Relaxed structures from a DFT study of a vacancy of Hf beside a vacancy of S in free-standing monolayer 1T-HfS2

They can include metastable forms and reference structures, such as a clean host or a free molecule. Learned potentials proposed many of the starting structures, and made any amorphous part.

A slab (Hf35S71, charge +1, net moment 1 μB), relaxed in rev-vdW-DF2:
106
Lattice="21.7761 0 0 -10.888 18.8586 0 0 0 19" pbc="T T F"
S 19.783 1.179 7.552
S 17.932 4.343 7.83
S 16.199 1.07 7.939
S 0.117 4.159 8.032
S 7.276 16.577 8.012
S 3.82 4.237 8.115
S 14.453 4.222 8.126
S -1.813 7.366 8.096
S 3.597 16.737 8.127
S 12.673 1.046 8.19
S 10.874 4.204 8.246
S 1.873 7.33 8.161
S 5.483 7.327 8.248
S 12.677 7.355 8.245
S 16.284 7.382 8.157
S -3.656 10.513 8.201
S 0.002 10.491 8.168
S 3.651 10.458 8.205
S 7.28 10.453 8.248
S -1.84 13.639 8.235
S 1.8 13.612 8.19
S 5.454 13.558 8.185
S 9.112 13.555 8.223
S -0.03 16.762 8.226
S 5.432 1.034 8.341
S 9.061 1.05 8.283
S 7.291 4.196 8.289
S 9.082 7.339 8.289
S 10.885 10.488 8.3
S 14.483 10.518 8.257
S -5.481 13.669 8.286
S -3.674 16.772 8.293
S 12.665 13.742 8.384
S -7.372 16.774 8.399
S 1.675 1.016 8.509
S 10.739 17.114 8.68
Hf 19.733 3.188 8.894
Hf 18.242 0.045 9.022
Hf 2.058 3.226 9.369
Hf 16.273 3.122 9.458
Hf -0.005 6.249 9.52
Hf -3.638 6.329 9.542
Hf 5.441 15.739 9.545
Hf 12.699 3.125 9.635
Hf 14.521 6.295 9.638
Hf -1.817 9.434 9.589
Hf 1.797 9.426 9.606
Hf 3.614 12.578 9.631
Hf 1.808 15.711 9.639
Hf 3.669 18.828 9.567
Hf 9.106 3.13 9.726
Hf 3.664 6.339 9.696
Hf 10.906 6.285 9.727
Hf 5.449 9.426 9.686
Hf 12.706 9.435 9.722
Hf -5.458 9.46 9.65
Hf 7.226 12.519 9.684
Hf -7.286 12.62 9.717
Hf -3.653 12.595 9.694
Hf -0.017 12.576 9.654
Hf 8.987 15.559 9.655
Hf -1.83 15.722 9.711
Hf 0.001 18.848 9.677
Hf 3.494 0.055 9.83
Hf 5.532 3.116 9.76
Hf 7.288 6.285 9.751
Hf 9.093 9.424 9.751
Hf 10.911 12.576 9.78
Hf -5.482 15.765 9.776
Hf -3.666 18.846 9.754
Hf -9.084 15.811 10.027
S 9.61 17.953 10.295
S 18.343 2.036 10.625
S -1.844 5.023 10.754
S 5.648 17.902 10.828
S 14.613 2.084 11.006
S 1.779 5.164 10.989
S 16.385 5.164 10.971
S -3.612 8.339 11.041
S -0.016 8.314 11.016
S 10.945 2.087 11.143
S 3.59 2.247 11.14
S 12.75 5.213 11.114
S 3.6 8.392 11.121
S 14.548 8.356 11.121
S -5.442 11.514 11.138
S -1.809 11.489 11.09
S 1.808 11.503 11.079
S 5.418 11.531 11.129
S 0.022 14.657 11.114
S 3.655 14.685 11.052
S 7.189 14.695 11.111
S 1.886 17.814 11.069
S 7.297 2.102 11.21
S 9.102 5.234 11.185
S 5.437 5.267 11.161
S 7.243 8.394 11.174
S 10.906 8.374 11.186
S 9.032 11.523 11.177
S 12.716 11.514 11.195
S 10.766 14.643 11.24
S -3.62 14.659 11.167
S -5.416 17.817 11.239
S -1.778 17.803 11.162
S -7.218 14.638 11.279
S -8.876 17.767 11.448

A slab (Hf35S71), relaxed in rev-vdW-DF2:
106
Lattice="21.7761 0 0 -10.888 18.8586 0 0 0 19" pbc="T T F"
S 19.798 1.176 7.516
S 17.937 4.348 7.791
S 16.202 1.067 7.895
S 0.116 4.168 7.989
S 7.275 16.567 7.975
S 3.836 4.25 8.083
S 14.453 4.226 8.09
S 1.875 7.334 8.138
S -1.813 7.37 8.073
S 16.287 7.382 8.133
S 3.592 16.729 8.093
S 12.67 1.047 8.152
S 10.872 4.209 8.217
S 5.485 7.331 8.231
S 12.676 7.358 8.225
S -3.654 10.518 8.186
S 0.002 10.494 8.152
S 3.652 10.457 8.187
S 7.283 10.454 8.234
S 14.484 10.524 8.243
S 9.117 13.55 8.211
S -1.843 13.639 8.229
S 1.797 13.609 8.172
S 5.455 13.551 8.162
S -0.039 16.753 8.204
S 5.421 1.024 8.337
S 9.055 1.048 8.257
S 7.291 4.199 8.267
S 9.081 7.343 8.273
S 10.886 10.495 8.291
S -5.48 13.684 8.296
S -3.691 16.76 8.298
S 1.76 1.027 8.404
S 12.664 13.765 8.405
S -7.391 16.765 8.446
S 10.74 17.128 8.703
Hf 19.738 3.191 8.85
Hf 18.248 0.042 8.976
Hf 2.065 3.211 9.306
Hf 16.274 3.118 9.411
Hf 0 6.244 9.495
Hf -3.636 6.331 9.514
Hf 5.442 15.738 9.513
Hf 3.667 18.826 9.519
Hf 12.697 3.123 9.598
Hf 14.522 6.296 9.612
Hf -1.816 9.434 9.571
Hf 1.795 9.426 9.59
Hf -5.459 9.467 9.628
Hf -0.023 12.578 9.643
Hf 3.611 12.579 9.611
Hf 8.987 15.561 9.631
Hf 1.806 15.711 9.616
Hf -0.006 18.845 9.641
Hf 5.528 3.108 9.731
Hf 9.103 3.127 9.697
Hf 3.659 6.333 9.677
Hf 7.284 6.284 9.734
Hf 10.903 6.286 9.706
Hf 5.446 9.424 9.67
Hf 9.093 9.428 9.74
Hf 12.707 9.44 9.704
Hf 7.225 12.518 9.67
Hf -7.291 12.634 9.712
Hf -3.66 12.598 9.689
Hf -1.837 15.725 9.706
Hf -3.678 18.843 9.739
Hf 10.917 12.586 9.776
Hf -5.493 15.774 9.819
Hf 3.463 0.047 9.871
Hf -9.091 15.848 10.112
S 9.569 17.954 10.29
S 18.344 2.034 10.579
S -1.842 5.012 10.722
S 5.649 17.907 10.785
S 16.386 5.154 10.935
S 14.617 2.082 10.962
S 1.775 5.158 10.951
S -3.611 8.331 11.019
S -0.016 8.311 10.994
S 3.655 14.688 11.025
S 1.891 17.82 11.034
S 10.948 2.087 11.109
S 3.571 2.271 11.119
S 12.752 5.208 11.084
S 5.435 5.266 11.139
S 3.6 8.39 11.102
S 14.55 8.351 11.099
S -5.439 11.501 11.127
S -1.807 11.485 11.077
S 1.811 11.502 11.061
S 5.415 11.532 11.111
S 0.025 14.658 11.099
S 7.181 14.701 11.087
S -1.766 17.811 11.142
S 7.297 2.111 11.189
S 9.102 5.232 11.161
S 7.241 8.393 11.159
S 10.907 8.372 11.168
S 9.026 11.522 11.166
S 12.713 11.507 11.188
S -3.611 14.652 11.174
S -5.399 17.838 11.245
S -7.214 14.613 11.302
S 10.736 14.638 11.251
S -8.897 17.791 11.484

A slab (Hf35S71, charge -1, net moment 1 μB), relaxed in rev-vdW-DF2:
106
Lattice="21.7761 0 0 -10.888 18.8586 0 0 0 19" pbc="T T F"
S 19.898 1.101 7.828
S 17.944 4.314 7.832
S 3.826 4.266 7.943
S 16.241 1.051 7.986
S 0.04 4.167 7.965
S 7.259 16.662 8.037
S 1.798 1.037 8.145
S 12.673 1.041 8.116
S 7.298 4.204 8.136
S 10.876 4.206 8.131
S 14.455 4.224 8.066
S 1.847 7.343 8.083
S 5.47 7.342 8.136
S -1.826 7.358 8.059
S 12.681 7.356 8.148
S 16.299 7.367 8.099
S -3.64 10.5 8.144
S 0.002 10.489 8.123
S 3.639 10.477 8.142
S 5.444 13.595 8.147
S 3.614 16.727 8.109
S 5.469 1.024 8.16
S 9.074 1.039 8.161
S 9.08 7.345 8.164
S 7.266 10.47 8.158
S 10.887 10.49 8.183
S 14.503 10.498 8.165
S -5.448 13.644 8.21
S -1.821 13.622 8.183
S 1.809 13.609 8.157
S 9.086 13.582 8.164
S 12.695 13.664 8.234
S -7.279 16.726 8.239
S -3.645 16.737 8.199
S -0.015 16.74 8.162
S 10.925 16.69 8.255
Hf 19.712 3.2 8.983
Hf 2.061 3.192 9.141
Hf 18.27 0.027 9.273
Hf 16.251 3.11 9.448
Hf 12.681 3.127 9.546
Hf 0 6.237 9.474
Hf -3.655 6.34 9.519
Hf -1.81 9.428 9.546
Hf 3.668 18.826 9.518
Hf 3.47 0.017 9.612
Hf 5.522 3.099 9.57
Hf 9.094 3.126 9.587
Hf 3.66 6.336 9.578
Hf 7.271 6.29 9.611
Hf 10.889 6.299 9.611
Hf 14.507 6.297 9.567
Hf 1.807 9.424 9.556
Hf 9.079 9.448 9.621
Hf -5.467 9.468 9.581
Hf 5.466 9.459 9.594
Hf 12.696 9.452 9.619
Hf -7.289 12.629 9.635
Hf -3.647 12.588 9.636
Hf -0.004 12.576 9.617
Hf 3.639 12.58 9.604
Hf 7.281 12.613 9.613
Hf 10.891 12.613 9.649
Hf -1.827 15.717 9.649
Hf 1.824 15.712 9.604
Hf 5.479 15.739 9.573
Hf 9.105 15.778 9.611
Hf -3.674 18.831 9.615
Hf -0.003 18.84 9.585
Hf -5.483 15.755 9.705
Hf -9.099 15.821 9.829
S 18.244 2.154 10.729
S -1.834 5.067 10.771
S 9.067 17.886 10.823
S 3.56 2.221 10.928
S 1.803 5.112 10.851
S 16.347 5.201 10.936
S 5.521 17.874 10.913
S 10.909 2.097 11.039
S 14.551 2.097 10.967
S 5.438 5.236 11.014
S 12.717 5.222 11.022
S -3.617 8.347 11
S -0.006 8.309 10.967
S 3.613 8.364 11.029
S 14.528 8.367 11.039
S -1.806 11.483 11.044
S 1.815 11.491 11.037
S 3.642 14.673 11.037
S 1.846 17.822 11.017
S 7.269 2.108 11.059
S 9.082 5.23 11.052
S 7.252 8.381 11.059
S 10.891 8.376 11.07
S -5.437 11.497 11.07
S 5.434 11.511 11.056
S 9.056 11.517 11.079
S 12.704 11.513 11.088
S 10.828 14.645 11.146
S -3.609 14.652 11.105
S 0.018 14.656 11.069
S 7.223 14.668 11.054
S -1.795 17.819 11.066
S -5.433 17.85 11.093
S -7.217 14.62 11.16
S -8.966 17.804 11.172

A slab (Hf35S71, charge -2), relaxed in rev-vdW-DF2:
106
Lattice="21.7761 0 0 -10.888 18.8586 0 0 0 19" pbc="T T F"
S 3.816 4.293 7.918
S 17.959 4.293 7.918
S 1.846 1.073 8.026
S 19.931 1.073 8.026
S 0 4.177 8.007
S 5.487 1.042 8.084
S 9.091 1.041 8.12
S 12.685 1.041 8.119
S 16.289 1.041 8.083
S 7.301 4.216 8.099
S 10.888 4.206 8.113
S 14.475 4.216 8.098
S -1.83 7.349 8.115
S 1.83 7.349 8.115
S 9.08 7.345 8.142
S 12.696 7.345 8.142
S 5.459 7.352 8.135
S 16.317 7.352 8.135
S 10.888 10.467 8.143
S 9.051 13.583 8.139
S 12.725 13.583 8.139
S 10.888 16.603 8.067
S -7.231 16.741 8.114
S -3.625 16.722 8.148
S 3.624 16.722 8.147
S 7.231 16.741 8.113
S -3.63 10.484 8.169
S 0 10.483 8.161
S 3.63 10.484 8.169
S 7.252 10.473 8.155
S 14.524 10.473 8.156
S -5.433 13.618 8.18
S -1.811 13.606 8.189
S 1.811 13.606 8.188
S 5.432 13.617 8.179
S 0 16.73 8.158
Hf 2.057 3.181 9.1
Hf 19.718 3.182 9.1
Hf 3.456 0.002 9.543
Hf 18.32 0.002 9.542
Hf 5.521 3.091 9.513
Hf 9.093 3.124 9.55
Hf 12.683 3.124 9.549
Hf 16.256 3.091 9.512
Hf 0 6.23 9.529
Hf -3.68 18.827 9.54
Hf 3.68 18.827 9.539
Hf -3.658 6.333 9.586
Hf 3.658 6.333 9.586
Hf 7.269 6.293 9.59
Hf 10.888 6.304 9.591
Hf 14.507 6.293 9.59
Hf -1.81 9.425 9.592
Hf 1.81 9.425 9.592
Hf 5.473 9.47 9.604
Hf 9.08 9.462 9.597
Hf 12.696 9.462 9.597
Hf 16.303 9.47 9.604
Hf -7.297 12.641 9.621
Hf -3.65 12.589 9.64
Hf 0 12.581 9.648
Hf 3.65 12.589 9.64
Hf 7.296 12.641 9.62
Hf 10.888 12.637 9.57
Hf -5.507 15.747 9.644
Hf -1.833 15.719 9.632
Hf 1.833 15.719 9.632
Hf 5.507 15.747 9.643
Hf 9.157 15.848 9.571
Hf 12.619 15.848 9.572
Hf 0 18.835 9.568
S 3.56 2.2 10.872
S 18.215 2.2 10.871
S -1.823 5.092 10.859
S 1.822 5.092 10.859
S 7.26 2.098 11.006
S 10.888 2.097 11.023
S 14.516 2.098 11.005
S 5.449 5.218 10.991
S 9.078 5.223 11.025
S 12.698 5.223 11.025
S 16.327 5.217 10.991
S 0 8.316 11.014
S -3.623 8.357 11.046
S 3.623 8.357 11.046
S 7.265 8.375 11.049
S 10.888 8.377 11.048
S 14.511 8.375 11.049
S -8.976 17.784 11.038
S -1.816 17.829 11.033
S 1.817 17.829 11.032
S 8.975 17.784 11.037
S -5.44 17.853 11.018
S 5.44 17.853 11.017
S -5.444 11.506 11.075
S -1.814 11.494 11.071
S 1.814 11.494 11.071
S 5.444 11.507 11.074
S 9.085 11.521 11.053
S 12.69 11.521 11.053
S -7.256 14.659 11.07
S -3.628 14.67 11.08
S 0 14.667 11.082
S 3.628 14.67 11.079
S 7.255 14.659 11.069
S 10.888 14.659 11.05
